Relaxed point defects in Gd4Al4O11 (Pm)

Each is one defect in a periodic cell, named by the atoms that it adds and removes. Nearby atoms may have rearranged, and its site needn't be the most stable one. Unless it was free, the lattice is the bulk crystal's, which may come from another functional.

One interstitial H atom (Al8Gd8HO22, net moment 0.3 μB), relaxed in r2SCAN with the lattice free:
39
Lattice="5.2513 0 5.2887 -5.2612 7.427 -0.0032 -10.5423 14.854 10.5646" pbc="T T T"
Gd -5.26 7.43 0.116
O -6.757 9.568 1.733
Gd -2.723 7.413 2.753
Al -5.308 9.296 2.918
Gd -7.858 11.143 3.079
O -3.859 5.814 4.067
O -3.844 9.019 4.083
O -1.22 5.307 4.383
O -6.482 9.551 4.38
Gd -10.531 14.855 5.398
O 2.22 3.715 5.482
Al -2.671 9.3 5.548
O -2.327 7.428 5.627
Al -7.938 12.986 5.558
Gd -5.336 11.142 5.664
O 1.11 5.802 6.747
O -4.151 9.056 6.744
O -6.743 12.685 7.033
O -12.004 17.027 7.03
Gd -7.994 14.872 8.036
H -4.938 11.143 8.123
Al -5.341 13.077 8.193
Al -10.602 16.635 8.19
O -0.425 7.451 8.25
O -9.13 16.471 9.349
O -9.115 13.266 9.366
O -6.463 12.706 9.648
O -11.724 17.006 9.645
O -3.052 11.143 10.78
Al -7.948 16.727 10.844
Al -13.203 20.412 10.827
O -7.598 14.857 10.909
Gd -10.614 18.57 11.044
O -4.142 13.24 12.027
O -9.404 16.472 12.024
O -12.038 20.144 12.3
O -5.696 14.834 13.533
Al -10.589 20.416 13.485
Gd -7.981 18.569 13.628

One Al vacancy (Al15Gd16O44, net moment 1 μB), relaxed in r2SCAN:
75
Lattice="-10.486 0 0.0029 -5.2284 7.4154 -5.2969 0 -14.8308 0" pbc="T T T"
Gd -10.442 -0.082 -5.269
Gd -5.215 -7.49 -5.225
O -13.565 -3.741 -5.204
O -8.262 -3.724 -5.192
O -7.493 -7.483 -5.07
Al -13.185 -5.576 -5.081
Al -7.865 -5.574 -5.127
Al -13.122 -1.924 -5.055
Al -7.886 -1.912 -5.06
O -13.514 3.647 -5.098
O -8.275 3.628 -5.065
Al -13.138 5.475 -5.055
Al -7.875 5.471 -5.076
O -12.809 -7.482 -4.998
Gd -10.522 -7.394 -5.047
Al -13.076 1.795 -5.025
Al -7.9 1.791 -4.999
Gd -5.33 -3.708 -4.87
O -12.689 -0.086 -4.88
O -7.519 -0.072 -4.935
Gd -5.313 3.575 -4.872
Gd -10.538 3.673 -4.837
Gd -10.57 -3.896 -4.72
O -9.284 -5.815 -4.028
O -9.328 -9.084 -3.93
O -4.13 -9.084 -3.879
O -4.206 -5.851 -3.92
O -9.378 -1.664 -3.875
O -4.168 -1.628 -3.909
O -9.389 1.503 -3.887
O -4.165 1.532 -3.898
O -6.684 -9.673 -3.581
O -11.967 -9.631 -3.599
O -12.106 -5.333 -3.636
O -6.73 -5.257 -3.543
O -11.972 -2.301 -3.533
O -6.742 -2.264 -3.522
O -11.983 2.114 -3.538
O -6.752 2.083 -3.476
Gd -8.134 -7.34 -2.669
Gd -13.005 -7.374 -2.599
Gd -7.937 -0.085 -2.578
Gd -2.754 -0.089 -2.582
O -10.808 -7.591 -2.466
Al -10.488 -9.383 -2.412
Al -5.304 -9.211 -2.415
Al -5.315 -5.716 -2.416
Al -10.551 -1.837 -2.405
Al -5.305 -1.828 -2.395
Al -5.303 1.688 -2.393
Al -10.532 1.785 -2.4
O -5.776 -7.466 -2.345
O -10.939 -0.054 -2.309
Gd -7.866 -11.136 -2.229
Gd -2.583 -11.136 -2.237
Gd -2.51 -3.899 -2.163
Gd -7.964 -3.836 -2.191
O -5.672 -0.069 -2.212
O -3.765 1.609 -1.358
O -8.981 -9.019 -1.28
O -3.792 -8.998 -1.3
O -3.808 -5.901 -1.292
O -9.066 -1.657 -1.259
O -3.797 -1.735 -1.291
O -9.043 1.504 -1.281
O -8.891 -5.863 -1.194
O -6.387 -12.714 -0.915
O -1.147 -12.714 -0.915
O -6.345 -9.681 -0.905
O -1.177 -9.586 -0.93
O -6.332 -5.3 -0.894
O -6.435 -2.267 -0.947
O -1.154 -2.268 -0.931
O -1.246 -5.36 -0.807
Gd -10.461 -7.303 -0.208
